Relaxed surfaces of MgIn2Se4 (I-4)

Miller indices refer to the conventional cell with roughly a = 5.9 Å, c = 11.7 Å. A slab's termination, or an adsorbate's site, needn't be the most stable one. Unless it was free, the lattice is the bulk crystal's, which may come from another functional.

A (100) slab (8 In, 4 Mg and 16 Se atoms), relaxed in r2SCAN:
28
Lattice="5.8895 0 0 0 11.6499 0 0 0 26.3233" pbc="T T F"
Se 4.421 1.316 7.004
Se 1.516 4.497 7.071
In 2.974 2.818 8.354
Mg 5.56 0.415 8.964
In 0.343 5.321 9.093
Se 1.532 7.383 10.126
Se 4.335 10.11 10.109
Se 1.464 1.639 10.255
Se 4.311 4.229 10.285
In 2.896 0.009 11.66
Mg 2.973 5.899 11.712
In 5.867 8.753 11.727
Se 4.511 1.556 13.023
Se 1.396 4.316 13.048
Se 4.323 7.381 13.3
Se 1.549 10.141 13.275
Mg 5.861 0.074 14.612
In 2.967 2.928 14.596
In 0.048 5.834 14.664
Se 4.524 10.054 16.038
Se 1.481 7.464 16.068
Se 1.413 1.558 16.197
Se 4.499 4.285 16.214
In 2.602 11.146 17.231
Mg 3.274 6.24 17.359
In 5.86 8.643 17.969
Se 4.414 7.141 19.319
Se 1.429 10.322 19.252

A (102) slab (10 In, 5 Mg and 20 Se atoms), relaxed in r2SCAN with the first 7 atoms held:
35
Lattice="5.8895 0 0 0 16.567 0 0 0 22.8839" pbc="T T F"
Se 1.384 16.508 11.312
Mg 2.945 2.002 11.447
Se 1.575 4.199 11.448
In 2.945 10.286 11.447
In 2.945 14.428 11.447
Se 1.561 8.08 11.455
Se 1.37 12.357 11.572
Se 1.968 16.514 6.315
Se 1.316 8.167 7.062
Se 1.285 12.387 7.14
Se 1.413 4.028 7.218
In 2.569 14.403 7.646
In 2.714 1.855 7.696
Mg 2.64 6.253 7.77
In 0.087 8.313 9.233
Se 4.301 10.308 9.239
Mg 5.887 12.361 9.293
Se 4.591 1.809 9.42
In 5.835 4.115 9.424
Se 4.486 14.617 9.357
Se 4.357 6.192 9.612
Se 4.497 6.14 13.282
Mg 5.877 8.288 13.473
Se 4.564 10.487 13.511
Se 4.482 14.257 13.52
In 0.043 3.895 13.583
In 0.038 16.47 13.638
Se 4.262 1.958 13.665
In 2.609 6.111 14.943
In 2.72 10.52 15.273
Mg 2.625 14.415 15.307
Se 1.47 4.042 15.712
Se 1.42 8.286 15.674
Se 1.394 16.507 15.724
Se 1.871 12.371 16.587

A (100) slab (12 In, 6 Mg and 24 Se atoms), relaxed in r2SCAN with the first 18 atoms held:
42
Lattice="5.8895 0 0 0 11.6499 0 0 0 32.2128" pbc="T T F"
Se 4.519 1.545 13.073
Se 1.384 4.28 13.06
Se 4.315 7.37 13.25
Se 1.561 10.105 13.264
Mg 0 0 14.634
In 2.945 2.912 14.634
In 0 5.825 14.634
Se 1.575 7.37 16.018
Se 4.329 10.105 16.004
Se 1.37 1.545 16.195
Se 4.506 4.28 16.209
In 2.945 0 17.579
Mg 2.945 5.825 17.579
In 0 8.737 17.579
Se 1.384 4.28 18.949
Se 4.519 1.545 18.963
Se 4.315 7.37 19.14
Se 1.561 10.105 19.153
Se 4.42 1.286 6.995
Se 1.512 4.465 7.068
In 2.975 2.788 8.348
Mg 5.567 0.393 8.954
In 0.338 5.285 9.091
Se 1.534 7.35 10.106
Se 4.326 10.105 10.105
Se 1.468 1.613 10.256
Se 4.307 4.191 10.284
In 2.918 0.014 11.682
Mg 2.953 5.854 11.703
In 5.88 8.745 11.691
Mg 5.881 0.029 20.51
In 2.954 2.92 20.521
In 0.027 5.839 20.531
Se 4.527 10.016 21.929
Se 1.477 7.438 21.957
Se 1.41 1.525 22.107
Se 4.508 4.28 22.108
In 2.607 11.11 23.122
Mg 3.267 6.218 23.259
In 5.859 8.613 23.865
Se 1.433 10.29 25.145
Se 4.415 7.111 25.218
